Relaxed structures: Y2MnAsO8

Films of Y2MnAsO8 with (100) faces were cut to different thicknesses. Each has the bulk's composition, and bare surfaces. Indices refer to the conventional cell of the ordered crystal (I-4m2). The in-plane lattice was held at the bulk's, and all atoms relaxed.

The (100) surface of Y2MnAsO8 (I-4m2), 3.5 Å film, spin-polarized, relaxed in HSE06:
12
Lattice="7.0863 0 0 0 6.2356 0 0 0 15.5706" pbc="T T F"
O 3.543 5.166 6.54
O 0 5.75 6.502
Mn 3.543 0.016 7.785
O 2.29 1.198 7.785
O 4.797 1.198 7.785
Y 0 1.349 7.785
Y 3.543 3.281 7.785
O 1.251 3.499 7.785
O 5.835 3.499 7.785
As 0 4.662 7.785
O 3.543 5.166 9.031
O 0 5.75 9.069

The (100) surface of Y2MnAsO8 (I-4m2), 3.5 Å film, spin-polarized, relaxed in PBEsol:
12
Lattice="7.0674 0 0 0 6.2243 0 0 0 15.5706" pbc="T T F"
O 3.534 5.126 6.535
O 0 5.767 6.487
Mn 3.534 0.002 7.785
O 2.28 1.201 7.785
O 4.787 1.201 7.785
Y 0 1.366 7.785
Y 3.534 3.262 7.785
O 1.254 3.483 7.785
O 5.813 3.483 7.785
As 0 4.673 7.785
O 3.534 5.126 9.035
O 0 5.767 9.084

The (100) surface of Y2MnAsO8 (I-4m2), 3.5 Å film, spin-polarized, relaxed in r2SCAN:
12
Lattice="7.084 0 0 0 6.2532 0 0 0 15.5706" pbc="T T F"
O 3.542 5.168 6.532
O 0 5.771 6.494
Mn 3.542 0.009 7.785
O 2.284 1.201 7.785
O 4.8 1.201 7.785
Y 0 1.362 7.785
Y 3.542 3.284 7.785
O 1.253 3.512 7.785
O 5.831 3.512 7.785
As 0 4.685 7.785
O 3.542 5.168 9.039
O 0 5.771 9.077

The (100) surface of Y2MnAsO8 (I-4m2), 7.1 Å film, spin-polarized, relaxed in HSE06:
24
Lattice="7.0863 0 0 0 6.2356 0 0 0 19.1043" pbc="T T F"
O 3.543 5.138 6.54
O 0 5.872 6.483
O 1.263 3.55 7.622
O 5.823 3.55 7.622
As 0 4.687 7.64
O 2.281 1.134 7.712
O 4.805 1.134 7.712
Mn 3.543 6.222 7.728
Y 0 1.511 7.836
Y 3.543 3.128 7.915
O 0 5.686 9.034
O 3.543 5.157 9.08
O 0 2.039 10.024
O 3.543 2.568 10.071
Y 0 0.01 11.19
Y 3.543 4.628 11.268
Mn 0 3.104 11.376
O 1.262 4.252 11.393
O 5.824 4.252 11.393
O 2.28 0.432 11.483
O 4.806 0.432 11.483
As 3.543 1.57 11.464
O 0 2.02 12.564
O 3.543 2.754 12.621

The (100) surface of Y2MnAsO8 (I-4m2), 7.1 Å film, spin-polarized, relaxed in PBEsol:
24
Lattice="7.0674 0 0 0 6.2243 0 0 0 19.1043" pbc="T T F"
O 3.534 5.101 6.544
O 0 5.878 6.468
O 1.269 3.53 7.62
O 5.798 3.53 7.62
As 0 4.687 7.637
O 2.268 1.141 7.714
O 4.799 1.141 7.714
Mn 3.534 6.206 7.736
Y 0 1.516 7.839
Y 3.534 3.121 7.915
O 0 5.696 9.042
O 3.534 5.135 9.092
O 0 2.023 10.012
O 3.534 2.583 10.062
Y 0 0.009 11.19
Y 3.534 4.628 11.265
Mn 0 3.094 11.368
O 1.266 4.254 11.39
O 5.802 4.254 11.39
O 2.265 0.417 11.484
O 4.803 0.417 11.484
As 3.534 1.575 11.468
O 0 1.989 12.56
O 3.534 2.766 12.636

The (100) surface of Y2MnAsO8 (I-4m2), 7.1 Å film, spin-polarized, relaxed in r2SCAN:
24
Lattice="7.084 0 0 0 6.2532 0 0 0 19.1043" pbc="T T F"
O 3.542 5.14 6.536
O 0 5.883 6.475
O 1.267 3.561 7.628
O 5.817 3.561 7.628
As 0 4.704 7.643
O 2.273 1.14 7.709
O 4.811 1.14 7.709
Mn 3.542 6.238 7.731
Y 0 1.518 7.831
Y 3.542 3.14 7.907
O 0 5.707 9.04
O 3.542 5.168 9.089
O 0 2.041 10.016
O 3.542 2.58 10.065
Y 0 0.013 11.197
Y 3.542 4.645 11.274
Mn 0 3.112 11.373
O 1.269 4.266 11.395
O 5.815 4.266 11.395
O 2.275 0.435 11.477
O 4.809 0.435 11.477
As 3.542 1.578 11.461
O 0 2.013 12.568
O 3.542 2.756 12.63

The (100) surface of Y2MnAsO8 (I-4m2), 10.6 Å film, spin-polarized, relaxed in HSE06:
36
Lattice="7.0863 0 0 0 6.2356 0 0 0 22.638" pbc="T T F"
O 3.543 5.145 6.525
O 0 5.86 6.511
O 1.261 3.543 7.647
O 5.826 3.543 7.647
Mn 3.543 0.006 7.711
O 2.283 1.155 7.699
O 4.803 1.155 7.699
As 0 4.683 7.68
Y 0 1.487 7.84
Y 3.543 3.169 7.872
O 3.543 5.194 9.063
O 0 5.675 9.07
O 0 1.995 10.046
O 3.543 2.665 10.052
O 2.259 0.477 11.319
O 4.827 0.477 11.319
As 3.543 1.558 11.319
Mn 0 3.089 11.319
O 1.282 4.157 11.319
O 5.804 4.157 11.319
Y 3.543 4.704 11.319
Y 0 6.186 11.319
O 0 1.995 12.592
O 3.543 2.665 12.586
O 3.543 5.194 13.575
O 0 5.675 13.568
Y 0 1.487 14.798
Y 3.543 3.169 14.766
Mn 3.543 0.006 14.927
O 2.283 1.155 14.939
O 4.803 1.155 14.939
O 1.261 3.543 14.991
O 5.826 3.543 14.991
As 0 4.683 14.958
O 3.543 5.145 16.112
O 0 5.86 16.127

The (100) surface of Y2MnAsO8 (I-4m2), 10.6 Å film, spin-polarized, relaxed in PBEsol:
36
Lattice="7.0674 0 0 0 6.2243 0 0 0 22.638" pbc="T T F"
O 3.534 5.109 6.533
O 0 5.868 6.502
Mn 3.534 0 7.724
O 2.27 1.162 7.708
O 4.797 1.162 7.708
O 1.266 3.523 7.65
O 5.801 3.523 7.65
As 0 4.683 7.682
Y 0 1.495 7.85
Y 3.534 3.159 7.875
O 3.534 5.171 9.08
O 0 5.684 9.086
O 0 1.978 10.041
O 3.534 2.677 10.046
O 2.242 0.461 11.319
O 4.825 0.461 11.319
As 3.534 1.555 11.319
Mn 0 3.086 11.319
O 1.289 4.164 11.319
O 5.778 4.164 11.319
Y 3.534 4.693 11.319
Y 0 6.177 11.319
O 0 1.978 12.597
O 3.534 2.677 12.592
O 3.534 5.171 13.558
O 0 5.684 13.552
Y 0 1.495 14.788
Y 3.534 3.159 14.763
Mn 3.534 0 14.914
O 2.27 1.162 14.93
O 4.797 1.162 14.93
O 1.266 3.523 14.988
O 5.801 3.523 14.988
As 0 4.683 14.956
O 3.534 5.109 16.105
O 0 5.868 16.136

The (100) surface of Y2MnAsO8 (I-4m2), 10.6 Å film, spin-polarized, relaxed in r2SCAN:
36
Lattice="7.084 0 0 0 6.2532 0 0 0 22.638" pbc="T T F"
O 3.542 5.148 6.52
O 0 5.872 6.503
Mn 3.542 0.004 7.714
O 2.275 1.16 7.699
O 4.809 1.16 7.699
O 1.265 3.555 7.653
O 5.819 3.555 7.653
As 0 4.701 7.682
Y 0 1.497 7.836
Y 3.542 3.178 7.866
O 3.542 5.203 9.071
O 0 5.696 9.076
O 0 1.997 10.038
O 3.542 2.671 10.047
O 2.253 0.48 11.319
O 4.831 0.48 11.319
As 3.542 1.562 11.319
Mn 0 3.099 11.319
O 1.29 4.176 11.319
O 5.794 4.176 11.319
Y 3.542 4.715 11.319
Y 0 6.206 11.319
O 0 1.997 12.6
O 3.542 2.671 12.591
O 3.542 5.203 13.567
O 0 5.696 13.562
Y 0 1.497 14.802
Y 3.542 3.178 14.772
Mn 3.542 0.004 14.924
O 2.275 1.16 14.939
O 4.809 1.16 14.939
O 1.265 3.555 14.985
O 5.819 3.555 14.985
As 0 4.701 14.956
O 3.542 5.148 16.118
O 0 5.872 16.135
